Relaxed structures: P4/mmm FePd(101) on P21/c Pt5Se4(001)

5 cells of FePd(101) on 2 of Pt5Se4(001), with [10-1] along [010]; the film is strained by +0.8% and −2.2% in the plane and +0.7% along its normal. The learned potential PET-MAD placed the film on the substrate, for up to three pairs of terminations. DFT then relaxed up to 6 Å on each side of the interface, with the rest of the substrate held and the rest of the film rigid, and the same atoms of each slab alone.

The interface (30 Fe, 30 Pd, 30 Pt and 24 Se atoms), relaxed in r2SCAN+rVV10:
114
Lattice="4.6365 0 0 0 13.205 0 0 0 40.96" pbc="T T F"
Pt 0.763 4.37 6.699
Se 2.159 6.333 6.701
Pt 0.763 10.973 6.699
Se 2.159 12.936 6.701
Se 3.998 2.389 6.796
Se 3.998 8.992 6.796
Pt 0.773 1.091 8.346
Pt 0.773 7.694 8.346
Pt 2.365 3.248 8.418
Pt 3.806 5.492 8.381
Pt 2.365 9.85 8.418
Pt 3.806 12.094 8.381
Se 2.468 0.222 9.931
Se 0.612 4.181 9.932
Se 2.468 6.825 9.931
Se 0.612 10.784 9.932
Pt 3.884 2.177 10.257
Pt 3.884 8.779 10.257
Pt 1.563 5.485 11.943
Pt 1.563 12.088 11.943
Se 0.176 0.87 12.254
Se 2.943 3.504 12.32
Se 0.176 7.473 12.254
Se 2.943 10.106 12.32
Pt 0 4.396 13.838
Pt 3.096 6.58 13.815
Pt 0 10.998 13.838
Pt 3.096 13.183 13.815
Pt 1.541 2.211 13.861
Pt 1.541 8.814 13.861
Se 4.46 1.319 15.422
Se 1.693 5.288 15.356
Se 4.46 7.922 15.422
Se 1.693 11.89 15.356
Pt 3.074 3.307 15.733
Pt 3.074 9.909 15.733
Pt 0.748 0.007 17.398
Pt 0.747 6.598 17.411
Se 2.138 8.569 17.739
Se 4.034 11.202 17.739
Se 2.137 1.982 17.765
Se 4.035 4.59 17.775
Pt 2.325 12.086 19.228
Pt 3.843 1.085 19.293
Pt 0.788 3.32 19.346
Pt 2.324 5.493 19.256
Pt 3.847 7.69 19.289
Pt 0.785 9.926 19.3
Se 0.681 6.425 20.823
Se 0.646 12.958 20.768
Se 2.451 9.042 20.988
Se 2.49 2.503 21.094
Pt 3.852 11.02 21.128
Pt 3.897 4.492 21.154
Pd 0.794 2.718 23.129
Pd 0.84 0.063 23.237
Pd 0.922 7.968 23.155
Fe 3.11 1.381 23.336
Pd 0.906 5.346 23.288
Fe 3.188 6.6 23.282
Fe 3.24 9.337 23.294
Pd 0.944 10.622 23.256
Fe 3.144 11.966 23.36
Fe 3.113 4.001 23.461
Fe 1.629 1.382 25.386
Fe 1.671 6.663 25.4
Pd 4 7.972 25.401
Fe 1.649 9.277 25.389
Pd 3.962 0.058 25.468
Pd 3.984 2.684 25.455
Fe 1.6 4.004 25.458
Pd 3.973 5.336 25.494
Pd 3.975 10.615 25.455
Fe 1.623 11.951 25.459
Pd 2.404 0.056 27.636
Fe 0.108 1.371 27.624
Pd 2.411 2.693 27.625
Fe 0.097 4.012 27.63
Pd 2.398 5.337 27.64
Fe 0.104 6.668 27.619
Pd 2.42 7.977 27.606
Fe 0.106 9.287 27.606
Pd 2.402 10.614 27.625
Fe 0.094 11.94 27.625
Pd 0.832 0.054 29.814
Fe 3.151 1.374 29.814
Pd 0.832 2.695 29.814
Fe 3.151 4.016 29.814
Pd 0.832 5.336 29.814
Fe 3.151 6.657 29.814
Pd 0.832 7.977 29.814
Fe 3.151 9.297 29.814
Pd 0.832 10.618 29.814
Fe 3.151 11.938 29.814
Pd 3.87 0.054 32.016
Fe 1.552 1.374 32.016
Pd 3.87 2.695 32.016
Fe 1.552 4.016 32.016
Pd 3.87 5.336 32.016
Fe 1.552 6.657 32.016
Pd 3.87 7.977 32.016
Fe 1.552 9.297 32.016
Pd 3.87 10.618 32.016
Fe 1.552 11.938 32.016
Pd 2.271 0.054 34.217
Fe 4.59 1.374 34.217
Pd 2.271 2.695 34.217
Fe 4.59 4.016 34.217
Pd 2.271 5.336 34.217
Fe 4.59 6.657 34.217
Pd 2.271 7.977 34.217
Fe 4.59 9.297 34.217
Pd 2.271 10.618 34.217
Fe 4.59 11.938 34.217

The strained slab of P4/mmm FePd(101) alone (30 Fe and 30 Pd atoms), relaxed in r2SCAN+rVV10:
60
Lattice="4.6365 0 0 0 13.205 0 0 0 25.6" pbc="T T F"
Pd 0.74 0.08 7.33
Pd 0.744 2.722 7.33
Pd 0.741 5.363 7.33
Pd 0.741 8.002 7.33
Pd 0.744 10.644 7.33
Fe 3.014 1.396 7.45
Fe 3.015 4.049 7.45
Fe 3.014 6.683 7.449
Fe 3.014 9.316 7.449
Fe 3.014 11.969 7.45
Fe 1.485 1.401 9.485
Fe 1.485 4.042 9.485
Fe 1.485 6.683 9.485
Fe 1.485 9.323 9.485
Fe 1.485 11.964 9.485
Pd 3.817 0.08 9.558
Pd 3.814 2.721 9.554
Pd 3.816 5.362 9.557
Pd 3.816 8.003 9.557
Pd 3.814 10.644 9.554
Pd 2.204 0.08 11.705
Fe 4.532 1.402 11.728
Pd 2.205 2.721 11.705
Fe 4.532 4.041 11.728
Pd 2.205 5.362 11.706
Fe 4.533 6.683 11.729
Pd 2.205 8.003 11.706
Fe 4.532 9.324 11.728
Pd 2.205 10.644 11.705
Fe 4.532 11.964 11.728
Pd 0.643 0.08 13.901
Fe 2.961 1.401 13.901
Pd 0.643 2.721 13.901
Fe 2.961 4.042 13.901
Pd 0.643 5.362 13.901
Fe 2.961 6.683 13.901
Pd 0.643 8.004 13.901
Fe 2.961 9.324 13.901
Pd 0.643 10.645 13.901
Fe 2.961 11.965 13.901
Pd 3.681 0.08 16.102
Fe 1.362 1.401 16.102
Pd 3.681 2.721 16.102
Fe 1.362 4.042 16.102
Pd 3.681 5.362 16.102
Fe 1.362 6.683 16.102
Pd 3.681 8.004 16.102
Fe 1.362 9.324 16.102
Pd 3.681 10.645 16.102
Fe 1.362 11.965 16.102
Pd 2.082 0.08 18.304
Fe 4.4 1.401 18.304
Pd 2.082 2.721 18.304
Fe 4.4 4.042 18.304
Pd 2.082 5.362 18.304
Fe 4.4 6.683 18.304
Pd 2.082 8.004 18.304
Fe 4.4 9.324 18.304
Pd 2.082 10.645 18.304
Fe 4.4 11.965 18.304
